Relaxed structures: P63/mcm Y5Si3(10-10) on Fm-3m VN(100)

2 cells of Y5Si3(10-10) on 12 of VN(100), with [1-210] along [010]; the film is strained by −2.8% and −3.6% in the plane and +1.6% along its normal. The learned potential PET-MAD placed the film on the substrate, for up to three pairs of terminations. DFT then relaxed up to 6 Å on each side of the interface, with the rest of the substrate held and the rest of the film rigid, and the same atoms of each slab alone.

The interface (72 N, 24 Si, 72 V and 40 Y atoms), relaxed in r2SCAN+rVV10:
208
Lattice="-5.7975 5.7975 0 -8.6962 -8.6962 0 0 0 40.32" pbc="T T F"
N -11.59 -5.794 7.392
N -8.692 -5.794 7.392
N -14.489 -2.896 7.392
N -11.59 -2.896 7.392
N -8.692 -2.896 7.392
N -5.793 -2.896 7.392
N -11.59 0.003 7.392
N -8.692 0.003 7.392
N -5.793 0.003 7.392
N -2.894 0.003 7.392
N -8.692 2.902 7.392
N -5.793 2.902 7.392
V -7.246 -7.246 7.64
V -10.145 -4.347 7.64
V -7.246 -4.347 7.64
V -4.348 -4.347 7.64
V -10.145 -1.448 7.64
V -7.246 -1.448 7.64
V -4.348 -1.448 7.64
V -1.449 -1.448 7.64
V -7.246 1.45 7.64
V -4.348 1.45 7.64
V -1.449 1.45 7.64
V -4.348 4.349 7.64
V -8.694 -5.801 9.442
V -11.593 -2.902 9.442
V -8.694 -2.902 9.442
V -5.795 -2.903 9.442
V -11.593 -0.004 9.442
V -8.694 -0.004 9.442
V -5.795 -0.004 9.442
V -2.897 -0.004 9.442
V -8.694 2.895 9.442
V -5.795 2.895 9.442
V -2.897 2.895 9.442
V -5.795 5.794 9.442
N -10.142 -4.351 9.553
N -7.243 -4.351 9.553
N -13.04 -1.452 9.553
N -10.142 -1.452 9.553
N -7.243 -1.452 9.553
N -4.344 -1.452 9.553
N -10.142 1.447 9.553
N -7.243 1.447 9.553
N -4.344 1.447 9.553
N -1.445 1.447 9.553
N -7.243 4.346 9.553
N -4.344 4.346 9.553
V -7.247 -7.247 11.588
N -8.696 -5.797 11.588
N -5.798 -5.798 11.588
V -10.146 -4.348 11.588
V -7.247 -4.348 11.588
V -4.348 -4.348 11.588
N -11.595 -2.899 11.588
N -8.696 -2.899 11.588
N -5.798 -2.899 11.588
N -2.899 -2.899 11.588
V -10.146 -1.449 11.588
V -7.247 -1.449 11.588
V -4.348 -1.449 11.588
V -1.449 -1.449 11.588
N -8.696 0 11.588
N -5.798 0 11.588
N -2.899 0 11.588
N 0 0 11.588
V -7.247 1.449 11.588
V -4.348 1.449 11.588
V -1.449 1.449 11.588
N -5.798 2.899 11.588
N -2.899 2.899 11.588
V -4.348 4.348 11.588
V -8.532 -5.771 13.543
V -5.911 -5.765 13.544
V -11.474 -2.914 13.513
V -5.776 -2.763 13.528
V -2.813 -0.031 13.544
V -8.714 2.767 13.523
V -2.999 2.899 13.519
N -10.158 -7.203 13.609
N -10.14 -4.405 13.627
N -13.039 -4.31 13.626
V -8.775 -2.903 13.559
N -13.029 -1.514 13.606
N -10.153 -1.397 13.649
V -5.79 -0.121 13.569
V -0.145 -0.041 13.55
V -8.705 0.118 13.568
V -5.737 2.906 13.564
N -7.226 -4.256 13.667
N -4.419 -4.34 13.671
N -4.276 -1.462 13.674
N -7.297 -1.448 13.685
N -7.2 1.442 13.689
N -4.344 1.402 13.655
N -7.275 4.262 13.668
N -8.698 -5.803 15.518
N -5.799 5.789 15.529
V -12.96 -1.432 15.648
N -11.585 -5.783 15.709
N -5.771 -5.767 15.667
V -12.987 -4.377 15.693
V -10.193 -4.333 15.692
N -11.603 -2.92 15.681
N -8.697 -2.905 15.659
N -5.79 -2.912 15.726
N -2.913 -2.891 15.736
N -8.699 -0.037 15.692
N -5.797 0.037 15.694
N -2.921 -0.036 15.679
V -1.534 1.432 15.659
N -5.796 2.901 15.66
V -7.207 -4.284 15.794
V -10.168 -1.47 15.757
V -4.44 -1.473 15.818
V -7.198 -1.436 15.84
V -7.295 1.437 15.847
V -10.053 1.471 15.816
V -4.317 1.454 15.779
V -7.303 4.282 15.802
V -8.738 -8.567 17.336
V -8.601 -5.975 17.326
V -8.914 -3.219 17.59
V -11.775 -0.191 17.585
V -8.613 -0.02 17.644
V -5.888 0.018 17.649
V -2.717 0.22 17.599
V -5.602 3.175 17.592
V -11.55 -5.605 17.726
V -11.617 -3.056 17.681
V -6.003 -2.792 17.701
V -8.509 2.774 17.717
N -10.092 -7.085 17.799
N -4.373 -4.366 17.788
N -13.062 -1.626 17.781
N -10.183 -1.515 17.817
N -4.345 -1.441 17.785
N -4.301 1.514 17.839
N -7.342 -4.466 17.907
N -1.373 -1.342 17.893
N -7.377 -1.478 17.96
N -7.122 1.472 17.98
N -10.223 -3.985 18.918
N -4.376 3.996 18.919
Y -8.406 -5.2 20.025
Y -4.689 -4.576 20.019
Y -4.106 -1.243 20.018
Y -6.259 5.139 20.022
Y -9.704 -1.959 20.146
Y -4.814 1.94 20.165
Y -7.281 0.018 20.461
Y -11.667 -4.312 20.694
Si -6.649 -2.853 21.048
Si -12.345 -1.404 21.055
Si -2.175 1.462 21.058
Si -7.939 2.856 21.063
Si -9.521 0.03 22.6
Si -5.073 -0.044 22.603
Si -9.386 -4.355 22.657
Si -5.217 4.326 22.661
Y -8.708 -7.272 22.956
Y -6.557 -5.062 23.086
Y -4.384 -2.905 23.101
Y -2.25 -0.703 23.082
Y -7.668 -1.793 23.64
Y -6.891 1.811 23.647
Y -11.237 -2.506 23.69
Y -3.311 2.528 23.686
Si -7.025 -6.77 25.524
Y -9.136 -4.669 25.523
Si -6.095 -3.37 25.523
Si -2.677 -2.422 25.524
Y -4.788 -0.321 25.523
Y -9.784 0.323 25.523
Si -1.747 0.978 25.523
Y -5.436 4.671 25.523
Y -11.26 -2.553 27.336
Y -7.661 -1.796 27.337
Y -6.912 1.796 27.336
Y -3.313 2.553 27.337
Y -8.736 -7.246 28.006
Y -6.56 -5.072 28.009
Y -4.388 -2.898 28.006
Y -2.212 -0.724 28.009
Si -9.406 -4.401 28.405
Si -5.058 -0.053 28.405
Si -9.512 0.054 28.405
Si -5.164 4.402 28.405
Si -6.605 -2.851 30.126
Si -12.307 -1.497 30.123
Si -2.257 1.497 30.126
Si -7.959 2.851 30.123
Y -11.633 -4.348 30.42
Y -9.456 -2.177 30.424
Y -7.285 0 30.42
Y -5.108 2.171 30.424
Y -8.358 -5.447 31.091
Y -4.76 -4.7 31.09
Y -4.01 -1.099 31.091
Y -0.411 -0.352 31.09
Si -9.838 -3.979 32.835
Si -9.085 -0.379 32.833
Si -5.49 0.369 32.835
Si -4.737 3.97 32.833
Y -7.109 -2.347 33.011
Y -11.809 -2.001 33.009
Y -2.761 2.002 33.011
Y -7.461 2.348 33.009

The slab of Fm-3m VN(100) alone (72 N and 72 V atoms), relaxed in r2SCAN+rVV10:
144
Lattice="-5.7975 5.7975 0 -8.6962 -8.6962 0 0 0 24" pbc="T T F"
N -11.59 -5.794 6.77
N -8.692 -5.794 6.77
N -14.489 -2.896 6.77
N -11.59 -2.896 6.77
N -8.692 -2.896 6.77
N -5.793 -2.896 6.77
N -11.59 0.003 6.77
N -8.692 0.003 6.77
N -5.793 0.003 6.77
N -2.894 0.003 6.77
N -8.692 2.902 6.77
N -5.793 2.902 6.77
V -7.246 -7.246 7.018
V -10.145 -4.347 7.018
V -7.246 -4.347 7.018
V -4.348 -4.347 7.018
V -10.145 -1.448 7.018
V -7.246 -1.448 7.018
V -4.348 -1.448 7.018
V -1.449 -1.448 7.018
V -7.246 1.45 7.018
V -4.348 1.45 7.018
V -1.449 1.45 7.018
V -4.348 4.349 7.018
V -8.694 -5.801 8.82
V -11.593 -2.902 8.82
V -8.694 -2.902 8.82
V -5.795 -2.903 8.82
V -11.593 -0.004 8.82
V -8.694 -0.004 8.82
V -5.795 -0.004 8.82
V -2.897 -0.004 8.82
V -8.694 2.895 8.82
V -5.795 2.895 8.82
V -2.897 2.895 8.82
V -5.795 5.794 8.82
N -10.142 -4.351 8.931
N -7.243 -4.351 8.931
N -13.04 -1.452 8.931
N -10.142 -1.452 8.931
N -7.243 -1.452 8.931
N -4.344 -1.452 8.931
N -10.142 1.447 8.931
N -7.243 1.447 8.931
N -4.344 1.447 8.931
N -1.445 1.447 8.931
N -7.243 4.346 8.931
N -4.344 4.346 8.931
V -7.247 -7.247 10.966
N -8.696 -5.797 10.966
N -5.798 -5.798 10.966
V -10.146 -4.348 10.966
V -7.247 -4.348 10.966
V -4.348 -4.348 10.966
N -11.595 -2.899 10.966
N -8.696 -2.899 10.966
N -5.798 -2.899 10.966
N -2.899 -2.899 10.966
V -10.146 -1.449 10.966
V -7.247 -1.449 10.966
V -4.348 -1.449 10.966
V -1.449 -1.449 10.966
N -8.696 0 10.966
N -5.798 0 10.966
N -2.899 0 10.966
N 0 0 10.966
V -7.247 1.449 10.966
V -4.348 1.449 10.966
V -1.449 1.449 10.966
N -5.798 2.899 10.966
N -2.899 2.899 10.966
V -4.348 4.348 10.966
V -8.668 -8.615 12.942
V -8.691 -5.867 12.916
V -11.58 -5.671 12.931
V -11.598 -3.026 12.931
V -5.833 -2.977 12.932
V -8.651 -2.82 12.91
V -8.711 -0.099 12.947
V -8.485 2.895 12.904
V -6.011 2.895 12.896
V -5.8 -5.756 12.956
N -7.289 -4.361 13.032
N -10.069 -4.339 13.024
N -4.315 -1.556 12.96
N -12.992 -1.459 13.015
N -10.188 -1.48 13
N -7.179 -1.433 13.034
N -1.452 -1.348 13.033
V -5.633 -0.017 12.986
V -3.05 0.025 12.99
N -7.245 1.344 13.034
N -10.092 1.457 12.982
N -1.499 1.452 13.023
N -4.371 1.562 12.961
N -4.428 4.324 13
N -8.684 -8.604 15.042
N -8.678 -5.887 15.045
N -11.592 -5.73 15.024
N -5.807 -5.686 15.022
N -11.588 -3.008 15.018
N -5.803 -2.97 15.033
N -8.71 -2.813 15.038
N -2.888 -2.822 15.01
V -4.454 -1.449 14.959
N -8.707 -0.091 15.032
N -2.892 -0.083 15.017
N -5.801 0.077 15.019
V -4.242 1.441 14.959
V -10.033 1.457 15.011
N -5.806 2.816 15.014
V -4.465 4.34 15.049
V -10.024 -4.367 15.117
V -7.376 -4.327 15.144
V -12.876 -1.454 15.104
V -10.31 -1.446 15.071
V -7.139 -1.445 15.144
V -1.556 1.445 15.134
V -7.111 4.348 15.148
V -7.379 1.442 15.151
V -11.455 -5.827 16.924
V -8.645 -5.768 16.948
V -8.709 -2.953 16.944
V -11.695 -2.937 16.922
V -5.921 -2.87 16.931
V -5.883 -0.081 16.911
V -11.541 0.02 16.915
V -8.603 0.021 16.925
V -0.086 -0.006 16.934
V -2.815 0.08 16.905
V -8.641 2.79 16.917
V -5.829 3.006 16.923
N -4.391 -1.456 17.035
N -4.298 1.451 17.037
N -10.161 -1.452 17.109
N -10.121 1.463 17.142
N -10.149 -4.329 17.227
N -13.035 -1.456 17.166
N -1.513 -1.447 17.247
N -4.362 4.325 17.171
N -10.089 -7.226 17.277
N -7.228 -4.368 17.256
N -7.303 -1.471 17.283
N -7.172 1.449 17.25

The strained slab of P63/mcm Y5Si3(10-10) alone (24 Si and 40 Y atoms), relaxed in r2SCAN+rVV10:
64
Lattice="-5.7975 5.7975 0 -8.6962 -8.6962 0 0 0 26.88" pbc="T T F"
Y -8.448 -5.494 6.946
Y -4.1 -1.146 6.946
Y -10.518 0.926 6.946
Y -6.17 5.274 6.946
Y -11.658 -4.463 7.521
Y -9.488 -2.284 7.522
Y -7.309 -0.114 7.521
Y -5.14 2.064 7.522
Si -6.596 -3.002 7.796
Si -12.377 -1.573 7.796
Si -2.248 1.346 7.796
Si -8.029 2.775 7.796
Si -9.445 -4.499 9.563
Si -5.097 -0.151 9.563
Si -9.523 -0.072 9.563
Si -5.175 4.276 9.563
Y -8.761 -7.359 9.938
Y -6.586 -5.186 9.933
Y -4.413 -3.01 9.938
Y -2.238 -0.838 9.933
Y -11.298 -2.65 10.612
Y -7.674 -1.924 10.612
Y -6.95 1.698 10.612
Y -3.326 2.424 10.612
Si -7.051 -6.884 12.436
Y -9.162 -4.783 12.435
Si -6.122 -3.484 12.436
Si -2.703 -2.536 12.436
Y -4.814 -0.435 12.435
Y -9.81 0.209 12.435
Si -1.774 0.864 12.436
Y -5.462 4.557 12.435
Y -11.286 -2.667 14.248
Y -7.687 -1.91 14.249
Y -6.938 1.682 14.248
Y -3.339 2.438 14.249
Y -8.762 -7.36 14.918
Y -6.586 -5.186 14.921
Y -4.414 -3.012 14.918
Y -2.238 -0.838 14.921
Si -9.432 -4.515 15.317
Si -5.084 -0.167 15.317
Si -9.538 -0.06 15.318
Si -5.19 4.288 15.318
Si -6.632 -2.965 17.038
Si -12.333 -1.611 17.035
Si -2.284 1.383 17.038
Si -7.985 2.737 17.035
Y -11.66 -4.462 17.332
Y -9.482 -2.291 17.336
Y -7.312 -0.114 17.332
Y -5.134 2.057 17.336
Y -8.384 -5.561 18.004
Y -4.036 -1.213 18.004
Y -10.583 0.983 18.003
Y -6.235 5.332 18.003
Si -9.864 -4.093 19.747
Si -9.111 -0.493 19.745
Si -5.516 0.255 19.747
Si -4.763 3.856 19.745
Y -7.135 -2.461 19.923
Y -11.835 -2.115 19.921
Y -2.787 1.887 19.923
Y -7.487 2.233 19.921

The interface (72 N, 24 Si, 72 V and 40 Y atoms), relaxed in r2SCAN+rVV10:
208
Lattice="-5.7975 5.7975 0 -8.6962 -8.6962 0 0 0 40.32" pbc="T T F"
N -11.59 -5.794 7.436
N -8.692 -5.794 7.436
N -14.489 -2.896 7.436
N -11.59 -2.896 7.436
N -8.692 -2.896 7.436
N -5.793 -2.896 7.436
N -11.59 0.003 7.436
N -8.692 0.003 7.436
N -5.793 0.003 7.436
N -2.894 0.003 7.436
N -8.692 2.902 7.436
N -5.793 2.902 7.436
V -7.246 -7.246 7.684
V -10.145 -4.347 7.684
V -7.246 -4.347 7.684
V -4.348 -4.347 7.684
V -10.145 -1.448 7.684
V -7.246 -1.448 7.684
V -4.348 -1.448 7.684
V -1.449 -1.448 7.684
V -7.246 1.45 7.684
V -4.348 1.45 7.684
V -1.449 1.45 7.684
V -4.348 4.349 7.684
V -8.694 -5.801 9.486
V -11.593 -2.902 9.486
V -8.694 -2.902 9.486
V -5.795 -2.903 9.486
V -11.593 -0.004 9.486
V -8.694 -0.004 9.486
V -5.795 -0.004 9.486
V -2.897 -0.004 9.486
V -8.694 2.895 9.486
V -5.795 2.895 9.486
V -2.897 2.895 9.486
V -5.795 5.794 9.486
N -10.142 -4.351 9.597
N -7.243 -4.351 9.597
N -13.04 -1.452 9.597
N -10.142 -1.452 9.597
N -7.243 -1.452 9.597
N -4.344 -1.452 9.597
N -10.142 1.447 9.597
N -7.243 1.447 9.597
N -4.344 1.447 9.597
N -1.445 1.447 9.597
N -7.243 4.346 9.597
N -4.344 4.346 9.597
V -7.247 -7.247 11.632
N -8.696 -5.797 11.632
N -5.798 -5.798 11.632
V -10.146 -4.348 11.632
V -7.247 -4.348 11.632
V -4.348 -4.348 11.632
N -11.595 -2.899 11.632
N -8.696 -2.899 11.632
N -5.798 -2.899 11.632
N -2.899 -2.899 11.632
V -10.146 -1.449 11.632
V -7.247 -1.449 11.632
V -4.348 -1.449 11.632
V -1.449 -1.449 11.632
N -8.696 0 11.632
N -5.798 0 11.632
N -2.899 0 11.632
N 0 0 11.632
V -7.247 1.449 11.632
V -4.348 1.449 11.632
V -1.449 1.449 11.632
N -5.798 2.899 11.632
N -2.899 2.899 11.632
V -4.348 4.348 11.632
V -8.699 -5.757 13.602
V -8.808 -2.877 13.601
V -11.506 -2.837 13.615
V -5.832 -2.764 13.623
N -4.252 -1.473 13.636
V -5.797 -0.185 13.603
V -11.584 -0.088 13.608
V -2.77 0.042 13.584
V -0.045 -0.001 13.609
V -8.691 0.21 13.585
V -8.691 2.69 13.592
V -5.64 2.9 13.566
V -3.063 2.888 13.594
N -7.254 -7.251 13.702
N -10.146 -7.182 13.683
N -10.183 -4.377 13.678
N -13.022 -4.27 13.697
N -7.258 -4.327 13.69
N -4.449 -4.347 13.721
N -10.099 -1.381 13.701
N -7.346 -1.433 13.682
N -4.361 1.356 13.698
N -7.135 1.451 13.688
N -7.24 4.29 13.655
N -2.942 -2.922 15.648
N -2.846 -0.001 15.647
N -8.626 -5.773 15.736
N -11.538 -2.856 15.693
N -8.747 -2.905 15.693
N -5.777 -2.916 15.704
V -4.388 -1.415 15.653
N -8.672 0.01 15.668
N -5.843 -0.008 15.673
N -0.051 0.021 15.668
N -5.741 2.895 15.656
N -2.944 2.919 15.673
V -7.24 4.293 15.692
V -10.104 -7.092 15.777
N -5.866 -5.816 15.759
V -10.124 -4.385 15.807
V -13.017 -4.25 15.806
V -7.309 -1.533 15.774
V -4.351 1.394 15.801
V -7.226 1.485 15.789
V -7.24 -4.3 15.905
V -13.073 -1.504 15.868
V -10.148 -1.334 15.905
V -10.202 1.346 15.874
V -3.009 0.108 17.523
V -8.554 -2.996 17.65
V -11.902 -2.913 17.64
V -8.661 0.278 17.62
V -8.553 2.84 17.556
V -5.833 2.914 17.592
V -5.798 5.628 17.585
V -11.425 -5.878 17.658
V -5.758 -2.739 17.703
N -4.202 -1.435 17.676
V -5.765 -0.2 17.653
V -8.86 -5.919 17.75
V -5.693 -5.591 17.785
N -10.175 -4.234 17.802
N -7.373 -1.419 17.806
N -1.473 1.272 17.771
N -1.495 -1.457 17.889
N -10.108 -1.418 17.861
N -7.107 1.418 17.885
N -4.334 4.219 17.867
N -7.379 -7.298 17.961
N -7.226 -4.361 18.015
N -4.291 -4.183 17.982
N -4.374 1.454 18.056
Si -6.958 4.057 19.728
Si -10.13 -6.163 20.024
Si -5.495 -1.506 20.023
Y -10.435 -3.372 20.09
Y -8.313 -1.178 20.113
Si -11.188 -0.483 20.125
Y -6.366 1.246 20.169
Y -4.174 3.437 20.154
Y -7.335 -4.319 20.442
Y -3.898 -3.789 20.449
Y -7.881 -7.783 20.48
Y -3.053 0.088 20.918
Si -12.351 -3.626 22.631
Si -8.858 -2.793 22.642
Si -8.027 0.712 22.627
Y -6.715 3.759 22.617
Y -10.238 -5.768 22.716
Y -5.884 -1.409 22.711
Y -10.979 -0.685 22.727
Si -4.599 1.659 22.674
Y -8.114 -7.917 24.452
Y -7.362 -4.29 24.467
Y -3.731 -3.531 24.451
Y -3.029 0.077 24.513
Y -10.633 -3.188 25.134
Y -8.457 -1.015 25.137
Y -6.285 1.16 25.134
Y -4.109 3.333 25.137
Si -9.954 -6.036 25.559
Si -5.606 -1.688 25.559
Si -11.309 -0.342 25.558
Si -6.961 4.006 25.558
Si -8.408 -3.239 27.169
Si -12.857 -3.14 27.168
Si -4.06 1.11 27.169
Si -8.508 1.208 27.168
Y -7.734 -6.088 27.593
Y -5.561 -3.914 27.589
Y -3.386 -1.74 27.593
Y -1.213 0.434 27.589
Y -11.01 -4.987 28.254
Y -10.258 -1.393 28.254
Y -6.662 -0.639 28.254
Y -5.91 2.955 28.254
Y -8.144 -3.505 30.042
Y -13.123 -2.878 30.042
Y -3.796 0.843 30.042
Y -8.775 1.47 30.042
Si -9.473 -6.524 30.08
Si -5.995 -5.652 30.082
Si -5.125 -2.175 30.08
Si -1.647 -1.303 30.082
Y -11.028 -4.976 32.049
Y -10.244 -1.413 32.043
Y -6.68 -0.628 32.049
Y -5.896 2.935 32.043
Y -7.733 -6.088 32.499
Y -5.56 -3.911 32.495
Y -3.385 -1.74 32.499
Y -1.212 0.437 32.495
Si -8.323 -3.324 32.866
Si -12.94 -3.054 32.861
Si -3.975 1.024 32.866
Si -8.592 1.294 32.861

The strained slab of P63/mcm Y5Si3(10-10) alone (24 Si and 40 Y atoms), relaxed in r2SCAN+rVV10:
64
Lattice="-5.7975 5.7975 0 -8.6962 -8.6962 0 0 0 26.88" pbc="T T F"
Si -10.13 -5.869 6.924
Si -5.782 -1.521 6.924
Si -11.302 -0.349 6.923
Si -6.954 3.999 6.923
Y -10.71 -3.108 7.332
Y -8.541 -0.928 7.333
Y -6.362 1.24 7.332
Y -4.193 3.42 7.333
Y -8.193 -7.796 7.753
Y -7.431 -4.209 7.755
Y -3.844 -3.447 7.753
Y -3.083 0.139 7.755
Y -10.287 -5.707 9.738
Si -12.429 -3.562 9.744
Si -8.995 -2.648 9.744
Y -5.939 -1.359 9.738
Y -11.139 -0.505 9.737
Si -8.081 0.786 9.744
Si -4.647 1.701 9.744
Y -6.791 3.843 9.737
Y -8.181 -7.812 11.532
Y -7.448 -4.197 11.533
Y -3.833 -3.464 11.532
Y -3.1 0.151 11.533
Y -10.713 -3.105 12.211
Y -8.537 -0.931 12.213
Y -6.365 1.243 12.211
Y -4.189 3.417 12.213
Si -10.034 -5.952 12.636
Si -5.686 -1.604 12.636
Si -11.39 -0.258 12.634
Si -7.042 4.09 12.634
Si -8.488 -3.155 14.246
Si -12.937 -3.056 14.245
Si -4.14 1.193 14.246
Si -8.589 1.292 14.245
Y -7.814 -6.005 14.67
Y -5.641 -3.83 14.666
Y -3.466 -1.657 14.67
Y -1.293 0.518 14.666
Y -11.09 -4.903 15.331
Y -10.338 -1.309 15.331
Y -6.742 -0.555 15.331
Y -5.99 3.039 15.331
Y -8.225 -3.421 17.119
Y -13.204 -2.795 17.119
Y -3.877 0.927 17.119
Y -8.856 1.554 17.119
Si -9.554 -6.44 17.157
Si -6.076 -5.568 17.159
Si -5.205 -2.092 17.157
Si -1.728 -1.22 17.159
Y -11.108 -4.892 19.126
Y -10.324 -1.329 19.12
Y -6.76 -0.544 19.126
Y -5.976 3.019 19.12
Y -7.814 -6.004 19.576
Y -5.641 -3.828 19.572
Y -3.466 -1.656 19.576
Y -1.292 0.52 19.572
Si -8.404 -3.241 19.943
Si -13.02 -2.97 19.938
Si -4.056 1.108 19.943
Si -8.672 1.378 19.938

The interface (72 N, 24 Si, 72 V and 40 Y atoms), relaxed in r2SCAN+rVV10:
208
Lattice="-5.7975 5.7975 0 -8.6962 -8.6962 0 0 0 40.32" pbc="T T F"
N -11.59 -5.794 7.325
N -8.692 -5.794 7.325
N -14.489 -2.896 7.325
N -11.59 -2.896 7.325
N -8.692 -2.896 7.325
N -5.793 -2.896 7.325
N -11.59 0.003 7.325
N -8.692 0.003 7.325
N -5.793 0.003 7.325
N -2.894 0.003 7.325
N -8.692 2.902 7.325
N -5.793 2.902 7.325
V -7.246 -7.246 7.574
V -10.145 -4.347 7.574
V -7.246 -4.347 7.574
V -4.348 -4.347 7.574
V -10.145 -1.448 7.574
V -7.246 -1.448 7.574
V -4.348 -1.448 7.574
V -1.449 -1.448 7.574
V -7.246 1.45 7.574
V -4.348 1.45 7.574
V -1.449 1.45 7.574
V -4.348 4.349 7.574
V -8.694 -5.801 9.376
V -11.593 -2.902 9.376
V -8.694 -2.902 9.376
V -5.795 -2.903 9.376
V -11.593 -0.004 9.376
V -8.694 -0.004 9.376
V -5.795 -0.004 9.376
V -2.897 -0.004 9.376
V -8.694 2.895 9.376
V -5.795 2.895 9.376
V -2.897 2.895 9.376
V -5.795 5.794 9.376
N -10.142 -4.351 9.487
N -7.243 -4.351 9.487
N -13.04 -1.452 9.487
N -10.142 -1.452 9.487
N -7.243 -1.452 9.487
N -4.344 -1.452 9.487
N -10.142 1.447 9.487
N -7.243 1.447 9.487
N -4.344 1.447 9.487
N -1.445 1.447 9.487
N -7.243 4.346 9.487
N -4.344 4.346 9.487
V -7.247 -7.247 11.521
N -8.696 -5.797 11.521
N -5.798 -5.798 11.521
V -10.146 -4.348 11.521
V -7.247 -4.348 11.521
V -4.348 -4.348 11.521
N -11.595 -2.899 11.521
N -8.696 -2.899 11.521
N -5.798 -2.899 11.521
N -2.899 -2.899 11.521
V -10.146 -1.449 11.521
V -7.247 -1.449 11.521
V -4.348 -1.449 11.521
V -1.449 -1.449 11.521
N -8.696 0 11.521
N -5.798 0 11.521
N -2.899 0 11.521
N 0 0 11.521
V -7.247 1.449 11.521
V -4.348 1.449 11.521
V -1.449 1.449 11.521
N -5.798 2.899 11.521
N -2.899 2.899 11.521
V -4.348 4.348 11.521
V -11.453 -5.807 13.499
V -8.774 -5.746 13.48
V -14.348 -2.905 13.468
V -11.75 -2.908 13.489
V -8.617 -2.941 13.465
V -5.901 -2.925 13.479
V -11.478 0.007 13.48
V -8.79 0.007 13.505
V -5.679 -0.05 13.501
V -3.013 -0.013 13.48
V -8.561 2.882 13.474
V -5.91 2.898 13.463
N -7.253 -7.173 13.587
N -7.237 -4.402 13.582
N -10.163 -4.284 13.591
N -4.338 -4.283 13.582
N -10.145 -1.519 13.564
N -4.33 -1.541 13.567
N -7.26 -1.427 13.578
N -1.436 -1.389 13.574
N -7.228 1.381 13.594
N -1.418 1.39 13.553
N -4.344 1.492 13.576
N -4.353 4.264 13.591
N -2.893 -0.013 15.533
V -10.072 -7.202 15.613
N -11.567 -5.78 15.564
N -8.713 -5.734 15.62
N -8.635 -2.956 15.644
N -14.472 -2.902 15.613
N -11.62 -2.89 15.587
N -5.876 -2.903 15.619
V -10.047 -1.536 15.62
V -4.403 -1.535 15.634
N -11.553 -0.027 15.559
N -8.71 0.022 15.591
N -5.802 -0.024 15.561
V -4.379 1.502 15.615
N -8.684 2.882 15.617
N -5.806 2.895 15.611
V -7.293 -7.133 15.679
V -4.447 -4.277 15.677
V -7.235 1.431 15.71
V -7.22 4.322 15.688
V -4.348 4.322 15.707
V -10.088 -4.244 15.77
V -7.335 -1.499 15.75
V -7.215 -4.414 15.852
V -3.051 0.143 17.428
V -14.341 -2.932 17.542
V -11.732 -2.823 17.498
V -11.452 -0.138 17.455
V -8.782 0.121 17.498
V -5.645 0.157 17.452
V -8.647 2.747 17.548
V -3.059 2.742 17.457
V -5.579 -2.767 17.647
V -5.735 2.831 17.556
V -8.822 -6.016 17.652
N -10.22 -4.388 17.732
V -8.759 -2.838 17.719
N -10.119 -1.483 17.725
N -7.205 -1.377 17.723
N -4.256 -1.375 17.681
N -1.525 1.355 17.667
N -7.234 4.339 17.734
N -7.244 -7.193 17.785
N -7.191 -4.406 17.756
N -4.392 -4.342 17.779
N -12.981 -4.399 17.878
N -7.201 1.373 17.887
N -4.356 1.455 18.259
Y -6.653 -4.931 19.935
Y -11.059 -4.468 19.918
Y -7.127 -0.529 19.915
Y -1.918 -0.971 19.952
Si -4.056 1.162 20.057
Si -9.2 -6.592 20.254
Si -4.999 -2.383 20.256
Si -8.582 -3.009 20.394
Y -13.607 -2.339 22.023
Y -9.249 2.022 22.021
Y -5.572 2.68 22.001
Y -10.042 -1.548 22.081
Y -4.541 -0.528 22.452
Y -2.365 1.651 22.452
Y -8.896 -4.875 22.686
Y -6.716 -2.689 22.687
Si -11.758 -4.187 22.942
Si -1.653 -1.236 22.906
Si -7.401 0.172 22.941
Si -6.059 -5.525 23.021
Si -8.879 -7.12 24.638
Si -4.469 -2.709 24.637
Si -4.581 1.69 24.608
Si -8.958 -2.631 24.669
Y -11.795 -1.966 25.05
Y -7.447 2.382 25.05
Y -9.62 0.207 25.055
Y -5.272 4.555 25.055
Y -10.695 -5.242 25.722
Y -7.096 -4.488 25.723
Y -6.347 -0.894 25.722
Y -2.748 -0.14 25.723
Y -8.572 -7.36 27.535
Si -12.258 -3.664 27.536
Y -4.223 -3.012 27.535
Y -9.219 -2.368 27.535
Si -11.328 -0.264 27.535
Si -7.91 0.684 27.536
Y -4.871 1.98 27.535
Si -6.98 4.085 27.535
Y -10.698 -5.24 29.33
Y -7.095 -4.492 29.33
Y -6.35 -0.892 29.33
Y -2.747 -0.143 29.33
Y -11.788 -1.966 30.008
Y -9.62 0.211 30.001
Y -7.439 2.383 30.008
Y -5.272 4.56 30.001
Si -8.847 -7.081 30.437
Si -4.499 -2.733 30.437
Si -8.935 -2.641 30.435
Si -4.587 1.707 30.435
Si -6.023 -5.565 32.131
Si -11.768 -4.17 32.124
Si -1.675 -1.217 32.131
Si -7.42 0.178 32.124
Y -8.898 -4.86 32.414
Y -6.715 -2.695 32.415
Y -4.55 -0.512 32.414
Y -2.367 1.653 32.415
Y -13.632 -2.289 33.012
Y -9.939 -1.629 33.014
Y -9.284 2.059 33.012
Y -5.591 2.719 33.014
